Relaxed crystal structures

HoFeC2 (Amm2), relaxed in r2SCAN:
{"group": "Amm2", "cell": {"a": 3.627, "b": 4.509, "c": 5.912}, "sites": [["Ho", "2a", 0, 0, 0], ["Fe", "2b", 0.5, 0, 0.4083], ["C", "4e", 0.5, 0.1574, 0.7144]]}

HoFeC (P42/mmc), relaxed in r2SCAN:
{"group": "P4_2/mmc", "cell": {"a": 3.701, "c": 6.827}, "sites": [["Ho", "2e", 0, 0, 0.25], ["Fe", "2b", 0.5, 0.5, 0], ["C", "2c", 0, 0.5, 0]]}

ThFeC (P42/mmc), relaxed in r2SCAN:
{"group": "P4_2/mmc", "cell": {"a": 3.757, "c": 7.378}, "sites": [["Th", "2e", 0, 0, 0.25], ["Fe", "2b", 0.5, 0.5, 0], ["C", "2c", 0, 0.5, 0]]}

NdFeC2 (Cc), relaxed in r2SCAN:
{"group": "Cc", "cell": {"a": 5.399, "b": 5.406, "c": 7.471, "beta": 102.14}, "sites": [["Nd", "4a", 0, 0.922, 0], ["Fe", "4a", 0.5441, 0.9388, 0.2061], ["C", "4a", 0.3231, 0.1879, 0.283], ["C", "4a", 0.4727, 0.074, 0.4374]]}

CeFeC2 (Cc), relaxed in r2SCAN:
{"group": "Cc", "cell": {"a": 5.354, "b": 5.356, "c": 7.385, "beta": 101.53}, "sites": [["Ce", "4a", 0, 0.9282, 0], ["Fe", "4a", 0.5482, 0.9361, 0.2042], ["C", "4a", 0.3214, 0.1886, 0.2809], ["C", "4a", 0.4763, 0.0742, 0.4357]]}

ThFeC2 (Cc), relaxed in r2SCAN:
{"group": "Cc", "cell": {"a": 5.377, "b": 5.375, "c": 7.501, "beta": 101.82}, "sites": [["Th", "4a", 0, 0.9279, 0], ["Fe", "4a", 0.5485, 0.9366, 0.208], ["C", "4a", 0.3233, 0.1868, 0.2813], ["C", "4a", 0.4797, 0.075, 0.4396]]}

CaFeC2 (Cc), relaxed in r2SCAN:
{"group": "Cc", "cell": {"a": 5.321, "b": 5.322, "c": 7.366, "beta": 100.84}, "sites": [["Ca", "4a", 0, 0.9329, 0], ["Fe", "4a", 0.5503, 0.9333, 0.1936], ["C", "4a", 0.3221, 0.1854, 0.2785], ["C", "4a", 0.472, 0.0773, 0.4309]]}

HoFeC2 (Cc), relaxed in r2SCAN:
{"group": "Cc", "cell": {"a": 5.178, "b": 5.181, "c": 7.351, "beta": 101.13}, "sites": [["Ho", "4a", 0, 0.9268, 0], ["Fe", "4a", 0.5431, 0.941, 0.2065], ["C", "4a", 0.3178, 0.1923, 0.285], ["C", "4a", 0.4732, 0.0723, 0.4414]]}

LaFeC2 (Cc), relaxed in r2SCAN:
{"group": "Cc", "cell": {"a": 5.509, "b": 5.514, "c": 7.533, "beta": 102.4}, "sites": [["La", "4a", 0, 0.9216, 0], ["Fe", "4a", 0.5445, 0.9373, 0.2049], ["C", "4a", 0.3261, 0.1839, 0.2824], ["C", "4a", 0.473, 0.0746, 0.4354]]}
